Relaxed structures from a DFT study of an O vacancy holding one H in amorphous Ga-Zn oxide (Ga:Zn = 5:1)

They can include metastable forms and reference structures, such as a clean host or a free molecule. Learned potentials proposed many of the starting structures, and made any amorphous part.

A periodic cell (Ga60HO101Zn12, charge +1), relaxed in r2SCAN:
174
Lattice="12.7802 0 0 0 12.7802 0 0 0 12.7802" pbc="T T T"
O 9.947 12.512 0.065
O 0.666 2.723 0.217
Ga 9.221 10.742 0.195
O 0.228 9.951 0.376
Ga 0.576 8.128 0.502
Ga 4.908 8.435 0.475
O 5.705 12.579 0.489
O 2.956 1.423 0.626
O 10.953 4.588 0.557
Zn 8.185 7.427 0.573
Ga 1.157 11.467 0.637
Ga 11.749 2.904 0.826
O 4.45 6.725 0.893
O 9.427 9.064 0.912
Ga 3.905 12.689 0.861
O 2.564 4.773 0.969
O 8.379 1.542 1.138
Ga 5.712 5.43 1.413
H 6.631 3.921 1.484
O 12.024 7.337 1.545
O 2.068 7.84 1.498
Zn 2.191 2.993 1.567
O 8.206 11.617 1.77
Ga 9.598 0.251 1.957
O 11.133 1.54 1.989
Ga 3.067 6.174 2.044
O 7.089 6.491 2.117
Ga 10.461 8.211 2.128
Ga 6.612 12.654 2.086
Ga 7.585 2.833 2.175
Ga 11.429 5.58 2.204
O 9.704 6.495 2.245
O 5.135 9.217 2.165
O 1.078 12.396 2.22
O 12.355 3.913 2.484
O 10.89 11.699 2.52
O 3.855 12.185 2.611
Ga 12.242 0.146 2.838
O 6.29 1.607 2.754
O 4.531 5.131 2.819
O 8.825 3.916 2.99
Ga 1.867 8.424 3.24
Zn 6.225 7.998 3.305
Ga 4.437 10.529 3.279
Ga 8.363 5.719 3.366
O 2.092 2.386 3.485
Zn 7.902 10.623 3.548
Zn 2.424 0.3 3.573
O 9.082 1.005 3.639
O 6.234 11.636 3.604
Zn 10.155 2.635 3.652
O 2.314 6.65 3.683
O 10.557 8.948 3.836
O 2.71 9.937 3.765
O 7.86 8.789 3.908
Ga 0.229 3.006 3.962
O 11.69 6.083 4.086
O 0.394 8.885 4.177
Ga 10.821 10.797 4.159
O 12.494 1.255 4.278
Ga 5.631 1.806 4.461
Ga 5.101 5.248 4.574
O 4.684 3.327 4.659
O 6.946 5.063 4.724
O 5.126 7.166 4.695
O 12.353 11.52 4.777
Ga 11.975 7.75 4.882
O 9.238 11.26 4.947
Ga 2.854 3.258 5.017
O 11.239 3.451 5.031
O 9.021 6.557 5.002
O 4.528 0.482 5.086
O 1.119 4.245 5.094
O 4.975 10.058 5.09
Zn 1.277 10.498 5.101
Ga 8.638 0.367 5.311
Ga 9.063 8.431 5.283
O 7.207 1.866 5.428
Ga 2.059 6.227 5.436
O 1.861 12.549 5.435
Ga 12.165 5.076 5.626
Ga 5.545 11.756 5.635
Ga 4.422 8.44 5.81
Ga 0.024 0.242 5.897
O 3.479 5.079 5.916
O 0.381 6.654 6.112
Ga 7.969 5.656 6.174
O 2.675 7.881 6.176
O 10.793 8.259 6.247
O 7.252 12.181 6.257
O 9.928 1.078 6.454
Ga 3.221 0.393 6.594
O 2.946 2.299 6.601
O 0.032 1.941 6.819
Ga 11.068 2.696 6.773
O 8.164 9.146 6.82
Ga 7.192 2.852 6.918
O 8.539 4.145 7.043
O 0.909 9.989 7.042
O 4.479 11.934 7.227
O 11.578 4.519 7.324
Ga 8.008 10.929 7.343
O 11.887 12.271 7.417
O 5.709 3.88 7.465
O 5.029 8.397 7.514
Ga 3.853 4.278 7.601
O 7.214 6.629 7.556
Ga 1.507 8.33 7.552
Ga 1.386 2.216 8.043
Ga 11.133 8.063 8.048
O 2.027 0.445 8.121
Ga 6.848 8.503 8.102
Ga 10.374 0.325 8.219
Ga 12.464 10.742 8.204
O 7.787 2.054 8.458
O 10.507 2.281 8.542
O 2.351 3.783 8.52
Ga 6.277 5.371 8.532
O 6.582 10.443 8.457
O 0.097 7.736 8.599
O 9.154 11.686 8.599
O 4.488 5.715 8.728
O 10.991 9.729 8.803
Zn 8.968 3.635 8.947
O 10.267 6.667 8.854
Ga 5.075 11.429 8.94
Ga 11.482 5.287 9.004
Ga 4.303 7.558 9.041
O 2.534 7.932 9.103
O 3.371 10.905 9.629
Ga 1.997 12.146 9.601
O 8.352 8.77 9.728
O 5.342 0.304 9.759
Ga 6.771 1.422 9.776
O 0.467 2.59 9.821
O 7.489 5.006 9.849
O 5.97 7.891 9.791
O 0.541 11.04 9.827
O 0.26 5.399 9.915
Ga 9.501 10.321 9.938
O 11.141 0.415 10.02
Zn 8.747 6.861 10.069
Ga 11.445 2.313 10.19
Ga 1.632 4.149 10.222
O 10.45 4.23 10.217
Ga 1.239 7.008 10.169
O 5.745 2.789 10.492
Zn 4.075 1.819 10.631
O 2.542 0.656 10.775
O 2.521 5.788 10.905
Ga 6.828 9.197 10.944
O 5.57 10.634 10.956
O 7.877 0.755 11.076
Zn 12.548 9.749 11.122
O 2.889 3.261 11.323
Ga 6.716 4.093 11.317
Ga 3.752 10.372 11.363
O 10.772 10.579 11.352
O 0.37 7.948 11.469
O 8.148 10.648 11.455
Ga 11.361 12.384 11.629
Zn 6.704 12.075 11.663
O 8.961 6.376 11.903
O 3.707 8.7 11.925
O 10.786 2.184 11.979
O 8.338 3.515 12.007
Ga 9.777 4.754 11.958
Ga 1.559 1.433 12.096
Ga 3.506 4.863 12.15
Ga 8.98 1.68 12.189
O 0.281 12.707 12.293
O 5.403 4.775 12.404
O 6.657 8.384 12.591
O 2.918 11.374 12.735

A periodic cell (Ga60HO101Zn12, charge +1), relaxed in HSE06:
174
Lattice="12.7802 0 0 0 12.7802 0 0 0 12.7802" pbc="T T T"
O 9.955 12.497 0.078
O 0.663 2.701 0.215
Ga 9.22 10.743 0.212
O 0.248 9.931 0.362
O 10.955 4.582 0.548
Ga 0.563 8.106 0.489
Ga 4.935 8.449 0.487
O 5.704 12.587 0.515
O 2.958 1.411 0.626
Zn 8.198 7.428 0.563
Ga 1.159 11.449 0.633
Ga 11.749 2.902 0.82
O 9.435 9.071 0.927
Ga 3.905 12.682 0.876
O 2.586 4.773 0.959
O 4.466 6.762 0.951
O 8.391 1.557 1.139
H 6.621 3.905 1.436
Ga 5.705 5.441 1.417
O 12.009 7.329 1.536
O 2.034 7.802 1.502
Zn 2.199 2.993 1.555
O 8.198 11.632 1.778
Ga 9.59 0.256 1.962
O 11.13 1.541 1.981
Ga 3.069 6.167 2.045
O 7.092 6.484 2.117
Ga 10.458 8.204 2.139
Ga 6.604 12.657 2.112
Ga 7.571 2.838 2.165
Ga 11.421 5.576 2.197
O 9.701 6.491 2.246
O 5.163 9.246 2.166
O 1.063 12.379 2.209
O 12.342 3.906 2.479
O 10.882 11.708 2.531
O 3.842 12.172 2.619
Ga 12.234 0.15 2.816
O 6.294 1.613 2.772
O 4.532 5.106 2.814
O 8.797 3.918 2.994
Ga 1.85 8.4 3.233
Zn 6.225 8 3.307
Ga 4.418 10.519 3.283
Ga 8.357 5.721 3.367
O 2.091 2.386 3.472
Zn 2.402 0.3 3.566
O 9.075 1.008 3.645
Zn 10.135 2.644 3.647
Zn 7.897 10.629 3.562
O 6.229 11.641 3.62
O 2.327 6.641 3.691
O 2.697 9.907 3.749
O 10.553 8.95 3.838
Ga 0.226 2.99 3.947
O 7.852 8.796 3.929
O 11.67 6.067 4.079
O 0.389 8.852 4.184
Ga 10.817 10.797 4.159
O 12.511 1.236 4.263
Ga 5.625 1.82 4.475
Ga 5.088 5.248 4.566
O 4.665 3.332 4.678
O 6.929 5.077 4.729
O 5.108 7.166 4.687
O 12.345 11.5 4.79
Ga 11.968 7.722 4.888
O 9.24 11.269 4.942
Ga 2.836 3.248 5.022
O 11.242 3.425 5.025
O 9.001 6.559 5.002
O 4.532 0.487 5.088
O 1.111 4.221 5.079
O 4.948 10.066 5.09
Zn 1.266 10.478 5.091
Ga 8.636 0.368 5.315
Ga 9.06 8.429 5.29
Ga 2.051 6.237 5.443
O 1.856 12.522 5.424
O 7.188 1.867 5.455
Ga 12.163 5.049 5.608
Ga 5.545 11.761 5.626
Ga 4.416 8.44 5.803
Ga 0.027 0.226 5.887
O 3.459 5.084 5.928
O 0.364 6.619 6.092
Ga 7.952 5.663 6.172
O 2.673 7.88 6.196
O 10.791 8.244 6.245
O 7.255 12.17 6.25
O 9.921 1.073 6.462
Ga 3.21 0.373 6.579
O 2.893 2.257 6.572
O 0.026 1.918 6.814
Ga 11.075 2.675 6.771
O 8.165 9.158 6.825
Ga 7.172 2.861 6.936
O 8.506 4.16 7.055
O 0.93 10.009 7.052
O 4.48 11.934 7.218
O 11.561 4.502 7.307
Ga 8.007 10.937 7.353
O 11.886 12.266 7.415
O 5.697 3.901 7.483
O 5.035 8.403 7.502
Ga 3.86 4.341 7.617
O 7.214 6.642 7.557
Ga 1.552 8.378 7.586
Ga 1.402 2.201 8.013
Ga 11.166 8.06 8.038
O 2.029 0.429 8.117
Ga 6.848 8.518 8.096
Ga 10.383 0.318 8.218
Ga 12.471 10.749 8.205
O 7.763 2.077 8.48
O 10.502 2.268 8.542
O 2.39 3.752 8.515
Ga 6.291 5.386 8.539
O 6.58 10.455 8.46
O 0.132 7.742 8.579
O 9.168 11.677 8.599
O 4.505 5.749 8.738
O 11.011 9.722 8.796
Zn 8.966 3.636 8.944
O 10.304 6.672 8.852
Ga 5.08 11.454 8.932
Ga 11.489 5.269 8.986
Ga 4.321 7.586 9.04
O 2.556 7.955 9.13
O 3.392 10.919 9.641
Ga 2.005 12.143 9.598
O 5.331 0.332 9.735
O 8.366 8.788 9.737
Ga 6.763 1.437 9.801
O 0.46 2.604 9.779
O 5.979 7.931 9.783
O 0.56 11.028 9.819
O 7.48 5.018 9.863
O 0.278 5.395 9.868
Ga 9.52 10.319 9.936
O 11.153 0.41 10.021
Zn 8.792 6.888 10.07
Ga 11.452 2.302 10.177
Ga 1.635 4.135 10.197
O 10.455 4.23 10.206
Ga 1.245 7 10.159
O 5.746 2.789 10.538
Zn 4.063 1.819 10.624
O 2.519 0.662 10.769
O 2.514 5.773 10.894
Ga 6.839 9.218 10.945
O 5.589 10.66 10.969
O 7.875 0.767 11.091
Zn 12.557 9.742 11.115
O 2.885 3.261 11.312
Ga 6.71 4.112 11.328
O 10.783 10.58 11.34
Ga 3.777 10.389 11.371
O 0.368 7.93 11.459
O 8.162 10.652 11.471
Ga 11.353 12.381 11.631
Zn 6.727 12.078 11.702
Ga 9.787 4.755 11.946
O 8.993 6.384 11.896
O 3.735 8.729 11.949
O 10.78 2.185 11.965
O 8.337 3.533 12.006
Ga 1.554 1.398 12.117
Ga 3.5 4.848 12.131
Ga 8.974 1.705 12.191
O 0.275 12.688 12.298
O 5.395 4.815 12.402
O 6.671 8.388 12.582
O 2.921 11.386 12.732

A periodic cell (Ga60O102Zn12), relaxed in r2SCAN:
174
Lattice="12.7802 0 0 0 12.7802 0 0 0 12.7802" pbc="T T T"
O 9.981 12.5 0.087
Ga 9.272 10.729 0.227
O 0.703 2.724 0.253
O 0.271 9.935 0.379
Ga 0.574 8.097 0.479
Ga 4.977 8.529 0.51
O 3.01 1.46 0.617
O 10.928 4.519 0.584
Zn 8.201 7.376 0.611
O 5.744 12.627 0.555
Ga 1.191 11.454 0.661
Ga 11.776 2.861 0.851
O 6.811 4.027 0.865
O 2.598 4.841 0.909
O 9.445 9.052 0.943
Ga 3.942 12.722 0.899
O 8.456 1.56 1.128
O 4.594 6.965 1.313
Ga 5.73 5.469 1.35
O 12.024 7.31 1.535
O 2.049 7.797 1.482
Zn 2.257 3.057 1.551
O 8.217 11.633 1.785
Ga 9.625 0.254 1.978
O 11.165 1.52 2.037
Ga 7.597 2.902 2.045
Ga 3.117 6.158 2.071
Ga 10.475 8.187 2.147
O 5.301 9.456 2.123
Ga 6.661 12.734 2.145
Ga 11.426 5.556 2.211
O 7.115 6.525 2.184
O 1.101 12.39 2.235
O 9.72 6.475 2.286
O 12.388 3.923 2.484
O 10.892 11.67 2.521
O 3.875 12.243 2.659
O 6.323 1.717 2.754
O 4.558 4.987 2.775
Ga 12.261 0.095 2.894
O 8.766 3.924 3.034
Zn 6.203 8.025 3.229
Ga 1.838 8.384 3.212
Ga 4.4 10.563 3.275
Ga 8.347 5.734 3.419
O 2.133 2.436 3.466
Zn 2.421 0.37 3.585
Zn 7.888 10.627 3.551
O 9.09 0.972 3.669
Zn 10.082 2.64 3.688
O 2.297 6.614 3.68
O 2.694 9.907 3.696
O 6.321 11.776 3.7
O 10.557 8.932 3.85
Ga 0.236 3.006 3.957
O 7.825 8.808 3.961
O 11.688 6.08 4.1
O 0.395 8.865 4.187
Ga 10.801 10.784 4.168
O 12.586 1.248 4.287
Ga 5.681 1.865 4.481
Ga 5.109 5.261 4.523
O 5.072 7.191 4.614
O 12.348 11.541 4.73
O 4.706 3.357 4.769
O 6.934 5.098 4.792
Ga 11.959 7.746 4.906
Ga 2.862 3.277 5.037
O 11.232 3.42 5.021
O 9.237 11.243 4.979
O 4.555 0.543 5.107
O 1.106 4.238 5.108
O 9.008 6.559 5.072
O 4.949 10.11 5.061
Zn 1.28 10.501 5.059
Ga 8.625 0.357 5.34
Ga 9.038 8.438 5.314
Ga 2.05 6.242 5.444
O 1.871 12.506 5.425
O 7.221 1.893 5.504
Ga 12.161 5.059 5.618
Ga 5.573 11.805 5.614
Ga 4.428 8.464 5.768
Ga 0.039 0.237 5.913
O 3.464 5.107 5.931
O 0.374 6.653 6.128
O 2.675 7.91 6.15
Ga 7.956 5.653 6.258
O 10.784 8.285 6.265
O 7.262 12.196 6.317
O 9.918 1.071 6.473
Ga 3.224 0.375 6.583
O 2.847 2.241 6.557
O 12.767 1.921 6.848
Ga 11.024 2.691 6.792
O 8.159 9.158 6.863
Ga 7.174 2.859 7.019
O 0.902 10.017 7.008
O 8.514 4.155 7.16
O 4.488 11.928 7.215
O 11.53 4.513 7.29
Ga 8.005 10.94 7.398
O 11.869 12.238 7.392
Ga 1.503 8.366 7.522
O 5.042 8.42 7.472
O 5.692 3.89 7.6
Ga 3.871 4.389 7.631
O 7.202 6.625 7.648
Ga 1.406 2.211 7.998
O 2.02 0.421 8.115
Ga 11.102 8.078 8.069
Ga 6.845 8.509 8.125
Ga 10.384 0.318 8.233
Ga 12.469 10.737 8.209
O 2.369 3.794 8.472
O 6.581 10.465 8.515
O 7.728 2.079 8.578
O 10.465 2.267 8.569
O 0.087 7.808 8.583
O 9.164 11.687 8.638
Ga 6.271 5.384 8.688
O 4.476 5.79 8.759
O 10.987 9.743 8.826
O 10.239 6.678 8.864
Ga 5.092 11.498 8.943
Ga 11.436 5.282 8.959
Ga 4.289 7.631 9.018
O 2.519 7.989 9.081
Zn 8.876 3.618 9.163
Ga 2.016 12.148 9.609
O 5.301 0.387 9.732
O 3.414 10.925 9.66
O 0.479 2.604 9.768
O 0.25 5.426 9.778
O 5.934 7.968 9.794
O 8.361 8.758 9.758
O 0.578 11.016 9.817
Ga 6.759 1.46 9.942
O 11.215 0.388 9.999
O 7.446 5.041 10.018
Ga 9.514 10.32 9.977
Ga 1.598 4.168 10.149
Zn 8.703 6.823 10.108
Ga 1.187 7.038 10.107
Ga 11.473 2.307 10.167
O 10.538 4.221 10.223
Zn 4.077 1.83 10.702
O 2.535 0.659 10.789
O 5.778 2.743 10.838
O 2.426 5.813 10.85
Ga 6.847 9.21 10.963
O 5.607 10.672 11.038
O 7.927 0.653 11.099
Zn 12.565 9.767 11.131
O 2.851 3.286 11.271
O 0.336 7.943 11.449
Ga 3.791 10.394 11.397
O 10.802 10.595 11.377
O 8.191 10.618 11.497
Ga 11.392 12.419 11.645
O 8.504 3.378 11.678
Ga 6.701 4.103 11.679
Zn 6.766 12.043 11.782
Ga 9.81 4.714 11.943
O 9.023 6.351 11.946
O 10.9 2.074 11.982
Ga 3.463 4.897 12.041
O 3.745 8.721 11.976
Ga 1.575 1.43 12.124
Ga 9.054 1.619 12.166
O 5.255 5.238 12.183
O 0.319 12.692 12.313
O 6.701 8.364 12.595
O 2.963 11.394 12.779

A periodic cell (Ga60HO101Zn12, net moment 1 μB), relaxed in r2SCAN:
174
Lattice="12.7802 0 0 0 12.7802 0 0 0 12.7802" pbc="T T T"
O 5.237 4.143 0.106
O 9.955 12.537 0.084
O 0.659 2.692 0.173
Ga 9.219 10.77 0.236
Ga 5.037 8.281 0.402
O 0.291 9.883 0.402
Zn 8.284 7.359 0.532
Ga 0.56 8.05 0.497
O 5.784 12.729 0.504
O 10.948 4.575 0.584
O 2.947 1.367 0.671
Ga 1.223 11.384 0.679
Ga 11.752 2.896 0.839
O 4.478 6.561 0.761
Ga 3.994 12.675 0.846
O 9.472 9.085 0.918
O 2.424 4.821 1.004
O 8.309 1.573 1.192
Ga 5.706 5.268 1.526
O 2.087 7.808 1.481
Zn 2.188 3.006 1.559
O 12.038 7.319 1.607
O 8.232 11.652 1.747
O 11.187 1.484 1.947
Ga 9.65 0.27 1.973
Ga 7.478 3.076 1.998
Ga 6.758 0.143 2.066
Ga 3.05 6.176 2.068
O 7.034 6.479 2.121
O 5.072 9.13 2.068
Ga 11.385 5.549 2.226
O 9.664 6.528 2.218
Ga 10.462 8.226 2.154
O 1.135 12.337 2.241
O 12.354 3.882 2.486
O 10.92 11.671 2.537
O 3.925 12.102 2.581
O 6.19 1.872 2.665
Ga 12.281 0.119 2.796
O 4.467 5.211 2.907
O 8.784 3.99 2.967
Ga 4.222 10.381 3.13
Ga 1.709 8.345 3.222
Zn 6.215 8.006 3.295
Ga 8.322 5.788 3.383
O 2.109 2.354 3.45
Zn 7.885 10.696 3.508
Zn 2.509 0.302 3.577
O 9.13 0.98 3.669
O 2.234 6.624 3.712
O 2.558 9.874 3.68
O 6.574 12.102 3.736
Zn 9.964 2.688 3.785
Ga 0.207 2.932 3.938
O 7.787 8.879 3.919
O 10.503 8.933 3.871
O 11.589 6.019 4.105
O 0.306 8.826 4.231
Ga 10.813 10.782 4.183
O 12.514 1.184 4.264
Ga 5.607 1.917 4.411
O 6.887 5.131 4.73
Ga 5.039 5.331 4.669
O 5.069 7.255 4.689
O 4.63 3.414 4.755
O 4.977 10.186 4.838
O 12.342 11.44 4.849
Ga 11.882 7.68 4.928
O 4.468 0.568 4.972
Ga 2.801 3.264 5.025
O 11.211 3.401 5.048
O 8.946 6.657 5.002
O 9.232 11.222 4.967
O 1.085 4.145 5.078
Zn 1.25 10.428 5.146
Ga 8.59 0.315 5.316
Ga 8.988 8.531 5.326
O 7.159 1.887 5.412
Ga 5.607 11.873 5.441
O 1.862 12.466 5.402
Ga 2.065 6.381 5.518
Ga 12.194 5 5.623
Ga 4.461 8.599 5.779
Ga 0.029 0.185 5.889
O 3.43 5.191 6.021
O 0.33 6.586 6.087
Ga 7.92 5.714 6.178
O 2.671 8.039 6.16
O 10.773 8.274 6.306
O 7.246 12.193 6.351
Ga 3.211 0.354 6.528
O 9.918 1.028 6.459
O 2.81 2.202 6.516
O 0.005 1.875 6.808
Ga 11.06 2.641 6.786
Ga 7.156 2.926 6.877
O 8.572 4.16 6.906
O 8.078 9.193 6.867
O 1.071 10.107 7.147
O 4.548 11.973 7.103
O 11.67 4.444 7.364
O 4.966 8.829 7.444
O 5.734 4.029 7.464
O 7.124 6.714 7.509
Ga 7.977 10.947 7.458
O 11.912 12.254 7.453
Ga 3.919 4.518 7.726
Ga 1.821 8.543 7.729
Ga 1.436 2.182 7.933
O 2.074 0.41 8.119
Ga 11.33 8.054 8.055
Ga 6.631 8.542 8.065
Ga 10.389 0.298 8.227
Ga 12.561 10.789 8.282
O 7.742 2.087 8.395
O 2.464 3.725 8.518
O 0.324 7.742 8.549
O 10.456 2.261 8.555
Ga 6.367 5.457 8.638
O 9.243 11.63 8.634
O 6.644 10.517 8.699
Zn 8.994 3.661 8.849
Ga 5.107 11.538 8.818
O 4.59 5.814 8.9
O 10.501 6.668 8.908
O 11.165 9.689 8.897
Ga 11.637 5.238 9.04
O 2.687 8.05 9.28
Ga 2.089 12.196 9.645
O 0.439 2.575 9.701
O 7.806 5.013 9.669
O 3.495 10.986 9.654
O 5.361 0.37 9.761
Ga 6.752 1.559 9.777
O 5.979 7.961 9.824
O 8.477 8.752 9.814
O 0.664 11.053 9.9
O 11.204 0.422 10.04
O 0.477 5.392 9.958
Zn 8.856 6.834 10.004
Ga 9.598 10.274 9.975
Ga 4.211 7.343 10.087
Ga 11.422 2.321 10.194
Ga 1.619 3.969 10.172
Ga 1.336 7.052 10.164
O 10.615 4.202 10.255
O 5.759 2.959 10.472
Zn 4.101 1.964 10.695
O 2.562 0.769 10.794
Ga 6.943 9.243 10.942
O 2.951 6.151 11.008
O 7.874 0.856 11.061
Zn 12.589 9.739 11.133
O 5.661 10.629 11.245
O 2.889 3.425 11.344
Ga 6.611 4.308 11.447
H 6.245 5.834 11.365
Ga 3.869 10.359 11.353
O 10.849 10.591 11.387
O 0.373 7.902 11.466
O 8.226 10.703 11.455
O 3.911 8.583 11.73
Zn 6.761 12.142 11.653
Ga 11.362 12.397 11.66
Ga 9.81 4.75 11.938
O 9.17 6.433 11.867
O 10.741 2.2 11.998
O 8.282 3.611 12.088
Ga 1.536 1.307 12.2
Ga 8.921 1.767 12.225
Ga 3.556 4.924 12.294
O 0.306 12.627 12.352
O 6.773 8.336 12.578
O 2.992 11.307 12.738

A periodic cell (Ga60HO101Zn12, net moment 1 μB), relaxed in HSE06:
174
Lattice="12.7802 0 0 0 12.7802 0 0 0 12.7802" pbc="T T T"
O 5.242 4.185 0.099
O 9.975 12.508 0.101
O 0.655 2.676 0.169
Ga 9.218 10.768 0.255
Ga 5.041 8.298 0.409
O 0.305 9.872 0.386
Zn 8.289 7.374 0.519
Ga 0.545 8.04 0.494
O 5.78 12.72 0.529
O 10.949 4.573 0.581
O 2.949 1.36 0.659
Ga 1.226 11.374 0.667
Ga 11.751 2.897 0.833
O 4.471 6.591 0.781
O 9.476 9.089 0.937
Ga 3.989 12.671 0.858
O 2.438 4.818 0.997
O 8.33 1.589 1.187
Zn 2.186 3.002 1.546
Ga 5.695 5.298 1.524
O 2.059 7.79 1.487
O 12.024 7.314 1.603
O 8.234 11.667 1.756
O 11.199 1.469 1.917
Ga 9.65 0.282 1.975
Ga 7.476 3.065 2.005
Ga 6.747 0.125 2.089
Ga 3.044 6.175 2.064
O 7.035 6.484 2.119
O 5.077 9.151 2.071
Ga 11.381 5.544 2.228
O 9.665 6.521 2.231
Ga 10.457 8.216 2.17
O 1.121 12.321 2.226
O 12.339 3.874 2.486
O 10.917 11.683 2.561
O 3.904 12.094 2.585
O 6.209 1.857 2.683
Ga 12.277 0.13 2.765
O 4.465 5.214 2.9
O 8.759 3.995 2.981
Ga 4.216 10.381 3.143
Ga 1.705 8.334 3.223
Zn 6.213 8.017 3.3
O 2.095 2.345 3.437
Ga 8.309 5.792 3.383
Zn 7.9 10.699 3.523
Zn 2.482 0.292 3.572
O 9.12 0.988 3.676
O 2.242 6.622 3.713
O 2.554 9.857 3.68
O 6.551 12.068 3.734
Zn 9.905 2.712 3.849
Ga 0.191 2.915 3.931
O 7.787 8.881 3.936
O 10.502 8.935 3.877
O 11.588 6.005 4.11
O 0.302 8.802 4.229
Ga 10.822 10.78 4.189
O 12.517 1.163 4.252
Ga 5.605 1.923 4.422
O 4.61 3.415 4.735
O 6.867 5.143 4.73
Ga 5.023 5.335 4.66
O 5.056 7.259 4.684
Ga 11.885 7.661 4.933
O 4.958 10.189 4.851
O 12.338 11.412 4.892
O 4.479 0.568 4.977
Ga 2.788 3.244 5.009
O 8.927 6.651 5.003
O 9.244 11.232 4.966
O 11.214 3.386 5.059
O 1.079 4.121 5.065
Zn 1.247 10.409 5.151
Ga 8.606 0.307 5.325
Ga 8.988 8.518 5.333
O 7.146 1.89 5.43
Ga 5.607 11.872 5.446
O 1.863 12.459 5.401
Ga 2.075 6.389 5.518
Ga 12.208 4.985 5.62
Ga 4.458 8.597 5.779
Ga 0.032 0.173 5.883
O 3.429 5.196 6.021
O 0.34 6.567 6.078
Ga 7.897 5.715 6.175
O 2.673 8.037 6.171
O 10.773 8.246 6.305
O 7.257 12.182 6.34
Ga 3.213 0.348 6.519
O 9.922 1.026 6.469
O 2.805 2.191 6.499
O 0.014 1.863 6.799
Ga 11.081 2.631 6.797
Ga 7.146 2.927 6.893
O 8.551 4.167 6.901
O 8.085 9.194 6.872
O 4.554 11.984 7.105
O 1.076 10.098 7.155
O 11.678 4.439 7.363
O 4.97 8.821 7.436
O 5.728 4.033 7.471
O 7.115 6.717 7.506
Ga 7.979 10.946 7.46
O 11.923 12.262 7.467
Ga 3.918 4.532 7.723
Ga 1.826 8.54 7.738
Ga 1.446 2.172 7.918
O 2.084 0.41 8.114
Ga 11.343 8.048 8.051
Ga 6.627 8.547 8.06
Ga 10.396 0.293 8.232
Ga 12.564 10.787 8.277
O 7.734 2.103 8.412
O 2.477 3.708 8.508
O 0.333 7.732 8.544
O 10.458 2.258 8.554
Ga 6.365 5.463 8.638
O 9.249 11.624 8.632
O 6.638 10.525 8.684
Zn 8.993 3.672 8.838
Ga 5.112 11.558 8.82
O 4.59 5.819 8.9
O 10.522 6.666 8.91
O 11.169 9.685 8.875
Ga 11.653 5.235 9.037
O 2.688 8.052 9.286
Ga 2.091 12.201 9.639
O 5.354 0.396 9.745
O 0.429 2.579 9.678
O 7.808 5.028 9.659
O 3.505 11.006 9.662
Ga 6.751 1.567 9.792
O 5.98 7.978 9.82
O 8.48 8.764 9.823
O 0.498 5.386 9.944
O 0.674 11.05 9.888
O 11.196 0.426 10.048
Zn 8.873 6.843 10.001
Ga 9.607 10.271 9.972
Ga 4.218 7.356 10.087
Ga 11.419 2.321 10.191
Ga 1.617 3.949 10.152
Ga 1.349 7.046 10.171
O 10.627 4.206 10.251
O 5.764 2.964 10.488
Zn 4.095 1.969 10.685
O 2.54 0.782 10.782
Ga 6.944 9.253 10.941
O 2.97 6.175 11.018
O 7.867 0.869 11.08
Zn 12.601 9.733 11.125
O 5.675 10.65 11.228
O 2.891 3.443 11.326
H 6.242 5.849 11.336
Ga 6.612 4.321 11.443
Ga 3.886 10.377 11.352
O 10.862 10.587 11.363
O 0.375 7.889 11.464
O 8.236 10.701 11.473
O 3.932 8.608 11.732
Zn 6.784 12.142 11.688
Ga 11.357 12.387 11.658
Ga 9.821 4.757 11.931
O 9.18 6.436 11.865
O 10.73 2.208 11.99
O 8.286 3.633 12.075
Ga 1.53 1.287 12.205
Ga 8.912 1.804 12.223
Ga 3.555 4.93 12.283
O 0.305 12.613 12.344
O 6.771 8.349 12.575
O 2.995 11.316 12.731
